Relaxed structures from a DFT study of an O vacancy near the interface of Si2N2O on Si(001)

They can include metastable forms and reference structures, such as a clean host or a free molecule. Learned potentials proposed many of the starting structures, and made any amorphous part.

A periodic cell (H8N50O24Si161, charge +2), relaxed in r2SCAN:
243
Lattice="11.5491 0 0 0 11.5491 0 -0.0578 0.2343 28.0609" pbc="T T T"
O 7.372 7.517 0.114
N 11.313 0.264 0.172
N 3.493 3.348 0.334
Si 9.458 3.98 0.7
Si 6.536 11.551 0.657
Si 5.101 3.742 0.841
Si 1.369 0.355 0.885
Si 5.9 7.671 0.854
Si 1.363 7.79 0.901
Si 9.682 0.156 0.965
Si 10.47 7.853 0.988
Si 2.075 4.046 1.115
Si 1.89 9.83 2.044
Si 5.812 1.872 2.091
Si 9.612 5.919 2.085
Si 5.952 9.691 2.085
Si 9.51 2.123 2.242
Si 5.592 5.736 2.163
Si 9.743 9.722 2.241
Si 1.675 2.118 2.408
Si 1.917 5.998 2.359
Si 7.636 5.841 3.441
Si 3.894 9.787 3.367
Si 3.811 1.946 3.47
Si 7.617 2.021 3.583
Si 11.468 5.801 3.591
Si 7.773 9.654 3.555
Si 0.081 9.78 3.607
Si 11.355 2.072 3.726
Si 3.831 5.944 3.669
Si 3.834 0.073 4.88
Si 7.691 0.06 4.909
Si 3.83 3.905 4.871
Si 7.664 3.968 4.901
Si 7.675 7.733 4.904
Si 11.527 7.791 4.912
Si 3.864 7.915 4.902
Si 11.508 0.107 5.009
Si 11.475 3.976 5.05
Si 1.928 0.095 6.286
Si 5.755 0.083 6.256
Si 9.574 0.069 6.328
Si 1.927 3.91 6.271
Si 9.538 3.949 6.334
Si 5.741 3.951 6.251
Si 1.923 7.804 6.258
Si 5.764 7.822 6.289
Si 9.597 7.771 6.287
Si 5.757 2.024 7.616
Si 1.934 5.85 7.61
Si 5.733 5.862 7.634
Si 1.901 9.716 7.645
Si 1.921 2.01 7.654
Si 9.579 2.011 7.669
Si 9.585 5.862 7.684
Si 5.761 9.739 7.659
Si 9.576 9.695 7.677
Si 3.848 2.031 8.997
Si 7.656 2.016 9.017
Si 11.529 2.01 8.995
Si 0.006 5.809 8.976
Si 3.823 5.826 9.01
Si 7.648 5.839 9.023
Si -0.019 9.703 9.009
Si 3.83 9.726 9.013
Si 7.659 9.73 9.047
Si 0.004 7.735 10.311
Si 3.826 7.766 10.326
Si -0.017 0.099 10.358
Si 3.836 0.127 10.364
Si 7.661 0.122 10.406
Si -0.007 3.908 10.392
Si 3.815 3.912 10.414
Si 7.66 3.912 10.413
Si 7.649 7.775 10.352
Si 9.617 7.725 11.634
Si 9.617 0.105 11.727
Si 1.914 0.166 11.72
Si 5.726 7.721 11.706
Si 1.916 7.76 11.685
Si 5.73 0.126 11.774
Si 1.892 3.902 11.81
Si 5.733 3.881 11.792
Si 9.615 3.893 11.76
Si 1.906 9.74 12.943
Si 9.624 9.652 12.944
Si 5.699 9.672 12.986
Si 5.751 5.814 13.114
Si 1.922 5.872 13.105
Si 9.575 5.856 13.056
Si 9.655 1.982 13.173
Si 1.888 1.998 13.253
Si 5.719 2.005 13.251
Si 7.676 9.522 14.217
Si 3.769 9.686 14.341
Si 0.007 9.82 14.283
Si 11.498 5.985 14.39
Si 7.735 1.93 14.531
Si 3.848 5.797 14.507
Si 7.682 5.76 14.474
Si -0.03 2.039 14.693
Si 3.785 1.982 14.708
Si 7.648 11.357 15.588
Si 7.595 7.727 15.745
Si 3.778 7.792 15.721
Si -0.03 7.988 15.666
Si -0.001 4.185 15.849
Si 7.821 3.875 15.911
Si 3.796 11.434 15.903
Si 11.434 11.491 15.932
Si 3.805 3.998 16.079
Si 9.558 8.202 16.923
Si 5.839 10.674 16.9
Si 1.853 7.855 17.094
Si 5.646 8.154 17.083
Si 5.889 3.655 17.234
Si 9.362 11.1 17.175
Si 9.742 4.408 17.336
Si 1.8 4.639 17.34
Si 1.82 11.091 17.271
O 9.278 0.991 17.991
N 1.69 6.298 18.034
N 1.902 9.432 17.982
N 9.096 9.573 18.052
N 6.078 2.175 18.256
H 10.102 3.328 18.278
O 1.504 3.491 18.488
Si 9.778 6.566 18.493
O 5.326 7.252 18.453
N 1.932 0.644 18.607
N 6.306 4.678 18.623
Si 6.152 0.477 18.732
N 8.265 7.139 19.109
Si 1.731 2.191 19.426
Si 5.505 5.955 19.447
Si 8.849 1.439 19.482
Si 6.644 3.244 19.501
Si 8.303 8.833 19.5
N 4.859 11.177 19.602
Si 3.323 0.323 19.716
Si 1.129 6.549 19.704
N 11.031 7.037 19.66
Si 1.666 9.438 19.7
N 7.497 0.457 19.868
N 8.247 3.001 19.945
H 7.913 6.659 19.934
N 3.377 2.03 19.965
N 4.108 5.111 20.002
O 6.821 9.36 19.954
O 0.087 9.642 20.028
O 10.128 1.149 20.431
N 2.127 7.897 20.35
N 2.53 10.613 20.613
Si 4.121 3.389 20.669
Si 10.852 8.399 20.739
O 5.715 3.095 20.84
N 1.353 5.302 20.794
Si 5.51 9.971 20.768
N 0.808 2.477 20.933
O 6.273 6.424 20.863
N 9.235 8.793 20.954
Si 3.013 5.451 21.262
N 4.763 8.541 21.479
Si 7.48 0.321 21.587
Si 10.842 2.055 21.579
Si 8.432 3.26 21.662
O 10.043 3.485 21.768
Si 1.341 3.887 21.79
Si 3.103 8.108 21.827
N 3.06 3.851 21.885
N 6.015 11.114 21.988
H 7.688 4.436 22.084
Si 5.935 7.365 22.182
O -0.025 8.201 22.206
Si 2.411 10.758 22.289
N 8.689 10.963 22.346
N 8.025 1.765 22.467
N 3.09 6.56 22.533
Si 8.679 9.277 22.503
N 7.227 8.357 22.813
O 1.053 11.404 22.828
O 3.596 11.704 22.757
N 2.585 9.238 22.989
Si 5.127 0.31 23.219
N 10.733 1.414 23.201
H 6.001 2.545 23.318
Si 9.119 0.716 23.397
N 5.134 2.028 23.355
N 0.797 4.272 23.428
N 5.411 6.261 23.552
Si 11.084 8.086 23.766
H 6.97 8.504 23.789
Si 0.781 1.062 23.878
N 2.153 2.117 23.949
N 10.489 6.509 23.927
N 9.73 9.151 23.94
O 7.883 5.823 23.973
Si 3.779 5.947 24.02
Si 3.826 2.591 24.261
Si 11.311 5.123 24.407
N 3.465 4.296 24.457
Si 2.194 9.361 24.644
Si 1.854 3.668 24.674
Si 6.486 5.736 24.793
Si 9.2 5.927 24.849
N 5.443 11.39 24.818
N 0.87 8.223 24.859
H 1.791 10.704 24.933
N 8.51 11.604 24.91
N 9.9 4.354 25.031
H 5.348 10.437 25.142
Si 9.169 10.059 25.295
O 0.529 0.685 25.441
N 3.207 6.781 25.425
O 3.453 9.303 25.738
O 6.434 7.032 25.831
N 4.089 2.081 25.936
N 0.666 5.545 25.865
Si 1.511 6.992 25.88
Si 5.424 1.046 26.032
N 6.856 2.077 26.062
O 8.009 9.203 26.078
O 8.945 6.738 26.236
Si 8.231 1.061 26.335
N 9.785 1.773 26.34
N 1.585 3.228 26.339
O 10.352 10.506 26.333
Si 10.947 0.489 26.542
Si 9.759 3.461 26.458
Si 6.861 3.796 26.461
Si 7.689 7.708 26.603
Si 3.554 7.955 26.649
Si 2.92 2.438 27.121
Si 0.776 4.436 27.248
N 8.343 3.958 27.333
N 1.99 7.684 27.4
O 5.46 11.759 27.442
O 5.723 4.308 27.47
H 10.011 8.214 27.638
N 10.77 4.017 27.721
O 4.718 8.054 27.734
O 2.403 1.024 27.794
N 8.119 0.366 27.992

A periodic cell (H8N50O24Si161, charge +1, net moment 1 μB), relaxed in r2SCAN:
243
Lattice="11.5491 0 0 0 11.5491 0 -0.0578 0.2343 28.0609" pbc="T T T"
N 11.409 0.195 0.179
O 7.296 7.524 0.156
N 3.551 3.394 0.291
Si 6.591 11.476 0.688
Si 5.114 3.88 0.792
Si 1.462 0.326 0.913
Si 9.711 3.799 0.925
Si 1.395 7.748 0.935
Si 5.819 7.704 0.881
Si 9.786 0.039 1.006
Si 10.534 7.743 1.036
Si 2.126 4.015 1.147
Si 5.999 1.943 1.885
Si 1.948 9.792 2.048
Si 5.957 9.678 2.128
Si 5.6 5.772 2.173
Si 9.71 5.822 2.15
Si 9.801 9.622 2.264
Si 9.681 1.955 2.364
Si 1.776 2.071 2.431
Si 1.967 5.964 2.381
Si 3.933 1.933 3.435
Si 7.678 5.803 3.43
Si 3.92 9.759 3.41
Si 7.687 1.987 3.544
Si 7.81 9.597 3.561
Si 0.139 9.721 3.627
Si -0.007 5.763 3.655
Si 3.862 5.912 3.707
Si 11.499 1.995 3.811
Si 3.869 0.07 4.87
Si 3.876 3.86 4.865
Si 7.697 3.922 4.874
Si 7.71 7.687 4.907
Si 0.036 7.754 4.948
Si 3.9 7.886 4.926
Si 7.707 11.576 4.88
Si 11.53 3.924 5.083
Si 0.026 11.578 5.051
Si 5.777 3.92 6.245
Si 5.783 11.596 6.25
Si 1.985 0.052 6.316
Si 1.981 3.88 6.288
Si 9.564 3.922 6.327
Si 9.631 7.736 6.295
Si 1.969 7.773 6.297
Si 5.801 7.785 6.303
Si 9.595 11.59 6.312
Si 5.782 1.994 7.605
Si 1.969 5.811 7.625
Si 5.758 5.823 7.636
Si 1.948 1.981 7.661
Si 9.592 1.982 7.656
Si 9.604 5.825 7.684
Si 1.94 9.684 7.673
Si 5.784 9.711 7.66
Si 9.588 9.67 7.671
Si -0.008 1.989 8.986
Si 3.869 2.007 8.997
Si 7.67 1.992 9.01
Si 0.026 5.785 8.978
Si 3.848 5.801 9.022
Si 7.667 5.819 9.026
Si -0.004 9.681 9.006
Si 3.86 9.697 9.033
Si 7.674 9.708 9.05
Si 0.008 7.711 10.311
Si 3.838 7.737 10.339
Si 3.848 0.112 10.368
Si 7.665 0.105 10.403
Si -0.002 3.884 10.392
Si 3.827 3.887 10.42
Si 7.666 3.887 10.41
Si 7.649 7.751 10.354
Si -0.014 11.631 10.351
Si 9.616 7.714 11.628
Si 1.912 0.151 11.712
Si 1.917 7.745 11.687
Si 5.728 7.711 11.713
Si 9.618 11.64 11.716
Si 5.732 0.115 11.771
Si 1.894 3.883 11.809
Si 5.738 3.866 11.795
Si 9.613 3.877 11.756
Si 9.616 9.641 12.936
Si 1.889 9.732 12.944
Si 9.566 5.844 13.048
Si 5.686 9.666 12.984
Si 5.739 5.801 13.117
Si 1.909 5.857 13.108
Si 9.65 1.964 13.166
Si 1.879 1.98 13.253
Si 5.715 1.992 13.255
Si 7.658 9.531 14.195
Si 3.753 9.693 14.327
Si -0.018 9.811 14.272
Si 11.477 5.973 14.383
Si 7.729 1.915 14.519
Si 3.834 5.789 14.505
Si 7.67 5.759 14.462
Si 3.773 1.969 14.701
Si 11.502 2.022 14.68
Si 7.643 11.348 15.594
Si 7.572 7.737 15.716
Si 3.732 7.8 15.703
Si 11.493 7.982 15.658
Si -0.023 4.167 15.838
Si 7.806 3.863 15.886
Si 3.762 11.429 15.911
Si 11.4 11.48 15.931
Si 3.782 3.985 16.078
Si 9.519 8.211 16.901
Si 5.818 10.677 16.88
Si 5.612 8.166 17.022
Si 1.809 7.859 17.074
Si 5.878 3.642 17.196
Si 1.773 11.097 17.248
Si 9.336 11.1 17.18
Si 9.708 4.387 17.307
Si 1.769 4.624 17.314
O 9.26 0.99 18.021
N 1.651 6.286 18.015
N 1.824 9.44 17.99
N 9.068 9.568 18.082
N 6.069 2.179 18.257
H 10.037 3.338 18.298
Si 9.711 6.549 18.427
O 5.26 7.249 18.391
O 1.447 3.507 18.499
N 1.867 0.656 18.598
N 6.276 4.673 18.598
Si 6.133 0.49 18.703
N 8.209 7.122 19.086
Si 5.415 5.937 19.34
Si 1.668 2.203 19.418
Si 8.815 1.444 19.498
Si 6.602 3.256 19.5
Si 8.257 8.81 19.482
N 10.963 7.008 19.611
N 4.817 11.242 19.593
Si 3.255 0.34 19.687
Si 1.059 6.526 19.652
Si 1.581 9.446 19.69
N 7.464 0.449 19.885
N 4.03 5.107 19.941
H 7.87 6.621 19.899
N 3.314 2.036 19.962
N 8.193 2.996 19.997
O 6.776 9.342 19.982
O 0.017 9.61 20.128
N 2.036 7.889 20.323
O 10.075 1.146 20.476
Si 4.058 3.398 20.642
N 2.472 10.624 20.595
Si 10.795 8.305 20.737
Si 5.448 10.045 20.69
O 5.654 3.126 20.831
N 1.273 5.311 20.788
O 6.154 6.45 20.776
N 0.754 2.49 20.945
N 9.167 8.697 20.981
Si 2.941 5.456 21.207
N 4.619 8.653 21.355
Si 7.481 0.289 21.594
Si 10.809 2.05 21.611
Si 8.386 3.229 21.711
O 9.994 3.472 21.829
Si 1.281 3.906 21.796
Si 2.969 8.114 21.786
N 3.001 3.876 21.855
Si 5.688 7.459 21.942
N 6.026 11.043 22.011
H 7.635 4.386 22.188
O 11.431 7.978 22.202
Si 2.385 10.764 22.27
N 8.695 10.928 22.36
N 8.016 1.714 22.509
N 3.066 6.561 22.48
Si 8.735 9.266 22.514
O 1.076 11.469 22.838
O 3.615 11.638 22.762
N 7.091 8.367 22.906
N 2.468 9.228 22.962
Si 5.132 0.281 23.233
N 10.739 1.404 23.238
H 6.543 9.199 23.189
N 5.178 1.993 23.35
Si 9.138 0.685 23.434
H 6.069 2.469 23.357
N 5.312 6.66 23.449
N 0.757 4.271 23.476
Si 11.019 7.899 23.768
Si 0.841 1.125 23.894
N 2.238 2.157 23.914
N 9.717 9.037 23.933
Si 3.794 5.995 24.003
N 10.329 6.383 24.042
O 7.698 5.862 24.153
Si 6.709 7.117 24.2
Si 3.912 2.598 24.291
N 3.558 4.322 24.396
Si 11.211 5.02 24.51
Si 1.928 3.7 24.639
Si 2.058 9.297 24.62
N 0.817 8.078 24.817
N 5.469 11.328 24.82
H 1.511 10.577 24.942
N 8.571 11.484 24.924
Si 9.056 5.786 25.012
H 5.28 10.386 25.143
N 9.783 4.247 25.165
Si 9.373 10.019 25.314
N 3.187 6.761 25.421
O 0.684 0.836 25.48
O 6.543 7.74 25.657
O 3.348 9.296 25.683
N 4.18 2.044 25.948
N 0.597 5.502 25.918
Si 1.482 6.919 25.899
Si 5.472 0.938 26.088
O 10.672 10.501 26.148
N 6.947 1.897 26.217
N 9.842 1.66 26.342
N 1.713 3.273 26.306
Si 8.326 0.876 26.392
O 8.765 6.579 26.394
O 8.463 9.231 26.389
Si 11.1 0.49 26.554
Si 9.757 3.329 26.606
Si 3.499 7.969 26.636
Si 7.787 7.828 26.73
Si 3 2.446 27.12
Si 0.845 4.388 27.273
O 5.88 4.26 27.413
N 1.959 7.66 27.388
O 5.492 11.597 27.464
Si 6.948 3.03 27.561
N 8.478 3.695 27.7
O 4.685 8.061 27.696
H 10.113 8.053 27.669
O 2.464 1.044 27.796
N 10.879 3.88 27.76
N 8.217 11.771 28.033

A periodic cell (H8N50O24Si161, charge +1, net moment 1 μB), relaxed in r2SCAN:
243
Lattice="11.5491 0 0 0 11.5491 0 -0.0578 0.2343 28.0609" pbc="T T T"
O 7.316 7.499 0.147
N 11.397 0.223 0.179
N 3.585 3.357 0.33
Si 6.578 11.507 0.688
Si 5.195 3.756 0.82
Si 1.455 0.34 0.904
Si 9.625 3.849 0.855
Si 5.841 7.675 0.88
Si 1.404 7.764 0.935
Si 9.768 0.083 1
Si 10.536 7.769 1.03
Si 2.163 4.025 1.145
Si 1.946 9.81 2.047
Si 5.896 1.869 2.059
Si 9.69 5.847 2.132
Si 5.971 9.677 2.111
Si 5.62 5.725 2.163
Si 9.624 2.009 2.331
Si 9.797 9.654 2.251
Si 1.75 2.09 2.419
Si 1.976 5.974 2.378
Si 7.677 5.817 3.44
Si 3.929 9.767 3.399
Si 3.89 1.936 3.466
Si 7.674 1.992 3.595
Si 11.537 5.77 3.632
Si 7.815 9.615 3.561
Si 0.133 9.742 3.619
Si 3.879 5.918 3.696
Si 11.459 2.026 3.785
Si 3.874 0.065 4.881
Si 3.877 3.879 4.876
Si 7.703 3.942 4.895
Si 7.714 7.705 4.91
Si 0.032 7.766 4.931
Si 3.909 7.893 4.916
Si 7.725 11.578 4.907
Si 0.016 0.057 5.034
Si 11.525 3.942 5.074
Si 1.976 0.072 6.305
Si 5.791 0.06 6.261
Si 1.975 3.894 6.285
Si 5.779 3.937 6.256
Si 9.572 3.94 6.337
Si 1.969 7.785 6.28
Si 5.804 7.803 6.303
Si 9.636 7.751 6.294
Si 9.609 11.599 6.329
Si 5.785 2.01 7.612
Si 1.97 5.829 7.619
Si 5.761 5.843 7.64
Si 1.949 1.997 7.659
Si 9.599 1.998 7.663
Si 9.61 5.844 7.689
Si 1.939 9.699 7.66
Si 5.787 9.724 7.667
Si 9.6 9.679 7.68
Si -0.002 2.005 8.991
Si 3.87 2.024 8.999
Si 7.676 2.009 9.015
Si 0.033 5.804 8.98
Si 3.848 5.821 9.021
Si 7.671 5.837 9.028
Si 0.006 9.695 9.01
Si 3.858 9.715 9.029
Si 7.681 9.724 9.053
Si 0.018 7.728 10.316
Si 3.84 7.756 10.339
Si -0.007 0.097 10.353
Si 3.85 0.129 10.368
Si 7.671 0.122 10.405
Si 0.005 3.902 10.393
Si 3.83 3.906 10.42
Si 7.671 3.906 10.412
Si 7.655 7.769 10.358
Si 9.624 7.733 11.629
Si 9.624 0.109 11.718
Si 1.917 0.17 11.715
Si 5.731 7.731 11.712
Si 1.924 7.764 11.693
Si 5.737 0.133 11.771
Si 1.899 3.903 11.812
Si 5.743 3.886 11.795
Si 9.62 3.897 11.757
Si 9.623 9.66 12.938
Si 1.896 9.752 12.947
Si 9.574 5.864 13.049
Si 5.692 9.685 12.986
Si 5.744 5.821 13.117
Si 1.916 5.876 13.112
Si 9.657 1.984 13.167
Si 1.885 2 13.256
Si 5.72 2.012 13.255
Si 7.665 9.551 14.197
Si 3.76 9.715 14.329
Si -0.011 9.832 14.275
Si 11.483 5.995 14.385
Si 7.736 1.936 14.518
Si 3.841 5.809 14.508
Si 7.676 5.781 14.462
Si 3.78 1.991 14.703
Si 11.508 2.044 14.682
Si 7.651 11.37 15.595
Si 3.739 7.821 15.704
Si 7.582 7.757 15.718
Si 11.5 8.003 15.661
Si -0.016 4.19 15.841
Si 7.814 3.885 15.885
Si 3.77 11.452 15.912
Si 11.407 11.502 15.932
Si 3.788 4.006 16.081
Si 9.527 8.232 16.906
Si 5.827 10.701 16.881
Si 5.621 8.19 17.02
Si 1.817 7.881 17.076
Si 5.886 3.665 17.195
Si 1.782 11.121 17.248
Si 9.344 11.122 17.181
Si 9.715 4.411 17.31
Si 1.774 4.649 17.317
O 9.269 1.01 18.023
N 1.656 6.311 18.02
N 1.835 9.463 17.988
N 9.075 9.591 18.082
N 6.079 2.203 18.255
H 10.046 3.358 18.296
Si 9.72 6.573 18.437
O 5.269 7.273 18.387
O 1.45 3.531 18.5
N 1.873 0.68 18.598
N 6.289 4.697 18.595
Si 6.141 0.515 18.703
N 8.217 7.148 19.093
Si 5.426 5.961 19.337
Si 1.675 2.227 19.419
Si 8.825 1.467 19.5
Si 6.616 3.28 19.497
Si 8.265 8.836 19.485
N 10.97 7.031 19.624
N 4.823 11.267 19.591
Si 3.261 0.364 19.687
Si 1.066 6.55 19.659
Si 1.587 9.472 19.687
N 7.472 0.475 19.887
N 4.041 5.13 19.935
H 7.88 6.648 19.908
N 3.323 2.061 19.957
N 8.206 3.02 19.994
O 6.783 9.37 19.98
O 0.02 9.639 20.113
N 2.04 7.917 20.326
O 10.086 1.172 20.477
Si 4.071 3.421 20.636
N 2.474 10.649 20.594
Si 10.803 8.34 20.74
Si 5.455 10.072 20.688
O 5.667 3.149 20.827
N 1.288 5.333 20.789
O 6.162 6.476 20.772
N 0.767 2.513 20.95
N 9.174 8.729 20.985
Si 2.957 5.48 21.206
N 4.625 8.68 21.347
Si 7.486 0.319 21.598
Si 10.818 2.077 21.614
Si 8.396 3.257 21.709
O 10.004 3.499 21.827
Si 1.302 3.927 21.8
Si 2.978 8.142 21.786
N 3.022 3.899 21.854
Si 5.693 7.487 21.936
N 6.031 11.072 22.01
H 7.642 4.415 22.179
O 11.447 8.042 22.207
Si 2.389 10.79 22.27
N 8.699 10.959 22.367
N 8.022 1.745 22.51
N 3.081 6.587 22.476
Si 8.739 9.297 22.519
O 3.616 11.678 22.742
O 1.078 11.486 22.846
N 7.086 8.418 22.898
N 2.492 9.257 22.968
Si 5.13 0.305 23.23
N 10.744 1.432 23.241
H 6.536 9.252 23.167
N 5.182 2.018 23.344
H 6.071 2.499 23.339
Si 9.139 0.715 23.443
N 5.329 6.684 23.444
N 0.789 4.304 23.473
Si 11.036 7.948 23.774
Si 0.843 1.148 23.896
N 2.238 2.183 23.917
N 9.714 9.066 23.943
Si 3.81 6.021 24
N 10.373 6.422 24.035
O 7.767 5.953 24.061
Si 6.729 7.16 24.179
Si 3.912 2.623 24.279
N 3.569 4.348 24.398
Si 11.252 5.065 24.499
Si 2.087 9.33 24.629
Si 1.939 3.728 24.653
N 0.836 8.121 24.825
N 5.44 11.344 24.819
N 8.572 11.522 24.938
Si 9.081 5.81 24.974
H 1.562 10.62 24.951
N 9.833 4.276 25.13
H 5.184 10.42 25.146
Si 9.363 10.051 25.323
N 3.201 6.789 25.416
O 0.683 0.856 25.481
O 6.556 7.741 25.652
O 3.376 9.318 25.696
N 4.177 2.079 25.938
N 0.625 5.527 25.922
Si 1.499 6.952 25.9
Si 5.469 0.978 26.07
N 6.929 1.932 26.141
O 10.67 10.519 26.154
N 9.85 1.69 26.341
N 1.721 3.293 26.32
Si 8.311 0.942 26.401
O 8.789 6.603 26.36
O 8.454 9.258 26.398
Si 11.097 0.508 26.552
Si 9.806 3.361 26.574
Si 7.044 3.609 26.632
Si 3.52 7.984 26.64
Si 7.802 7.839 26.719
Si 3.008 2.454 27.13
Si 0.855 4.411 27.287
O 5.824 4.297 27.418
N 1.979 7.682 27.392
O 5.492 11.663 27.459
N 8.447 3.743 27.575
O 4.708 8.059 27.698
H 10.12 8.075 27.661
O 2.459 1.044 27.784
N 10.877 3.912 27.771
N 8.193 0.283 28.034

A periodic cell (H8N50O24Si161, charge +1, net moment 1 μB), relaxed in r2SCAN:
243
Lattice="11.5491 0 0 0 11.5491 0 -0.0578 0.2343 28.0609" pbc="T T T"
O 7.283 7.543 0.105
N 11.407 0.157 0.18
N 3.557 3.387 0.28
Si 6.585 11.418 0.663
Si 5.108 3.895 0.757
Si 5.805 7.706 0.812
Si 1.454 0.308 0.905
Si 1.364 7.754 0.91
Si 9.781 0.026 0.999
Si 9.703 3.816 0.964
Si 10.503 7.765 1.015
Si 2.126 4.034 1.124
Si 5.986 1.897 1.923
Si 1.941 9.786 2.04
Si 5.955 9.652 2.128
Si 5.605 5.781 2.156
Si 9.698 5.851 2.151
Si 9.797 9.627 2.275
Si 9.683 1.948 2.36
Si 1.758 2.084 2.392
Si 1.957 5.98 2.365
Si 3.917 1.97 3.396
Si 7.677 5.816 3.431
Si 3.917 9.759 3.397
Si 7.7 1.988 3.56
Si 11.54 5.777 3.648
Si 7.81 9.601 3.564
Si 0.142 9.727 3.626
Si 3.86 5.932 3.683
Si 11.504 2.003 3.81
Si 3.908 0.088 4.836
Si 3.895 3.886 4.849
Si 7.705 3.935 4.875
Si 7.713 7.697 4.914
Si 0.043 7.764 4.946
Si 3.912 7.896 4.921
Si 7.722 11.576 4.889
Si 0.042 11.586 5.045
Si 11.534 3.937 5.073
Si 5.788 3.933 6.243
Si 2.011 0.082 6.29
Si 5.8 0.063 6.25
Si 1.99 3.89 6.271
Si 9.575 3.933 6.325
Si 9.64 7.745 6.295
Si 1.98 7.785 6.289
Si 5.807 7.796 6.305
Si 9.615 11.6 6.314
Si 5.793 2.008 7.605
Si 1.987 5.822 7.614
Si 5.77 5.835 7.636
Si 1.965 1.998 7.652
Si 9.606 1.994 7.655
Si 9.617 5.836 7.683
Si 1.967 9.707 7.654
Si 5.795 9.724 7.659
Si 9.604 9.681 7.67
Si 0.008 2.003 8.982
Si 3.882 2.023 8.995
Si 7.685 2.006 9.01
Si 0.044 5.796 8.97
Si 3.86 5.814 9.019
Si 7.681 5.831 9.026
Si 0.019 9.702 8.995
Si 3.874 9.713 9.031
Si 7.69 9.724 9.048
Si 0.003 0.097 10.349
Si 0.031 7.728 10.3
Si 3.853 7.751 10.335
Si 3.862 0.129 10.366
Si 7.68 0.119 10.402
Si 0.016 3.899 10.389
Si 3.841 3.903 10.418
Si 7.681 3.901 10.411
Si 7.666 7.766 10.351
Si 9.638 7.732 11.621
Si 9.633 0.108 11.716
Si 1.929 0.167 11.713
Si 5.744 7.727 11.709
Si 1.934 7.76 11.684
Si 5.747 0.132 11.77
Si 1.911 3.898 11.809
Si 5.752 3.882 11.793
Si 9.631 3.894 11.754
Si 1.911 9.746 12.942
Si 9.634 9.657 12.934
Si 9.586 5.862 13.046
Si 5.701 9.682 12.98
Si 5.756 5.818 13.115
Si 1.929 5.873 13.107
Si 9.665 1.983 13.168
Si 1.898 1.997 13.254
Si 5.728 2.011 13.253
Si 7.673 9.548 14.192
Si 3.773 9.705 14.33
Si 0.004 9.829 14.269
Si 11.498 5.991 14.381
Si 7.74 1.943 14.518
Si 3.853 5.807 14.506
Si 7.687 5.778 14.461
Si -0.029 2.041 14.679
Si 3.791 1.986 14.704
Si 7.655 11.373 15.581
Si 3.76 7.814 15.712
Si 7.583 7.756 15.714
Si -0.032 7.999 15.653
Si -0.007 4.185 15.839
Si 7.814 3.888 15.896
Si 3.783 11.443 15.911
Si 11.427 11.5 15.928
Si 3.8 4.005 16.077
Si 9.537 8.236 16.881
Si 5.84 10.695 16.879
Si 5.634 8.179 17.048
Si 1.832 7.872 17.075
Si 5.885 3.677 17.218
Si 9.354 11.133 17.158
Si 9.723 4.417 17.306
Si 1.788 4.637 17.314
Si 1.799 11.107 17.257
O 9.278 1.02 18
N 1.673 6.299 18.006
N 1.852 9.45 17.99
N 9.089 9.6 18.037
N 6.068 2.203 18.26
H 10.059 3.365 18.291
Si 9.731 6.584 18.419
O 5.286 7.27 18.414
O 1.48 3.507 18.488
N 1.899 0.664 18.604
N 6.284 4.701 18.62
Si 6.142 0.504 18.705
N 8.228 7.163 19.063
Si 1.696 2.209 19.422
Si 5.458 5.979 19.406
Si 8.828 1.467 19.481
Si 6.612 3.274 19.507
Si 8.275 8.857 19.454
Si 1.081 6.55 19.646
N 10.991 7.048 19.583
N 4.837 11.226 19.576
Si 3.292 0.347 19.692
Si 1.635 9.448 19.699
N 7.48 0.478 19.864
H 7.873 6.677 19.881
O 6.788 9.379 19.936
N 3.339 2.047 19.977
N 8.213 3.021 19.976
N 4.062 5.131 19.975
O 0.081 9.628 20.149
N 2.089 7.889 20.313
O 10.088 1.165 20.456
N 2.525 10.629 20.603
Si 4.075 3.419 20.658
Si 10.803 8.34 20.721
Si 5.47 10.022 20.717
O 5.673 3.135 20.845
N 1.282 5.314 20.761
O 6.212 6.483 20.815
N 0.765 2.499 20.936
N 9.201 8.801 20.914
Si 2.945 5.475 21.213
N 4.686 8.622 21.432
Si 7.471 0.332 21.578
Si 10.816 2.063 21.596
Si 8.403 3.269 21.689
O 10.014 3.492 21.812
Si 1.278 3.923 21.781
Si 3.031 8.115 21.788
N 2.999 3.889 21.862
N 6.003 11.126 21.967
H 7.673 4.45 22.139
Si 5.875 7.481 22.081
O 11.383 7.919 22.184
Si 2.387 10.761 22.275
N 8.68 10.971 22.342
N 8.008 1.765 22.494
N 3.004 6.569 22.494
Si 8.66 9.284 22.458
N 7.213 8.363 22.762
O 1.064 11.484 22.794
N 2.426 9.214 22.939
O 3.595 11.61 22.861
Si 5.135 0.289 23.223
N 10.727 1.423 23.229
H 6.005 2.521 23.272
Si 9.119 0.711 23.401
N 5.14 2.006 23.359
N 0.727 4.287 23.46
N 5.312 6.529 23.461
Si 10.924 7.874 23.738
H 6.933 8.527 23.729
Si 0.807 1.108 23.876
N 2.188 2.154 23.925
N 9.705 9.085 23.879
Si 3.733 5.991 23.969
N 10.206 6.346 24.02
Si 3.859 2.604 24.271
N 3.485 4.318 24.414
O 7.538 5.377 24.429
Si 11.168 5.021 24.489
Si 1.869 3.697 24.641
Si 1.969 9.268 24.576
Si 6.169 6.14 24.846
N 0.738 8.034 24.787
N 5.513 11.347 24.81
H 1.355 10.518 24.879
N 8.562 11.53 24.915
Si 8.987 5.696 25.03
H 5.509 10.374 25.083
N 9.815 4.202 25.21
Si 9.317 10.02 25.257
N 3.134 6.782 25.397
O 0.635 0.787 25.463
O 6.496 7.535 25.639
O 3.236 9.329 25.677
N 4.151 2.036 25.94
N 0.573 5.486 25.903
Si 1.435 6.917 25.873
Si 5.428 0.92 26.082
O 10.574 10.467 26.192
N 6.909 1.893 26.284
N 1.665 3.245 26.319
O 8.316 9.229 26.26
Si 8.316 0.864 26.4
N 9.829 1.643 26.416
O 8.784 6.579 26.383
Si 11.073 0.441 26.552
Si 9.775 3.307 26.644
Si 7.742 7.793 26.648
Si 3.439 7.997 26.601
Si 2.969 2.429 27.104
Si 0.822 4.393 27.263
Si 6.932 3.139 27.438
O 5.855 4.332 27.359
N 1.911 7.656 27.373
O 5.471 11.575 27.459
N 8.459 3.68 27.741
O 4.635 8.088 27.668
H 10.049 8.114 27.66
O 2.466 1.028 27.801
N 10.866 3.893 27.808
N 8.197 11.739 28.035
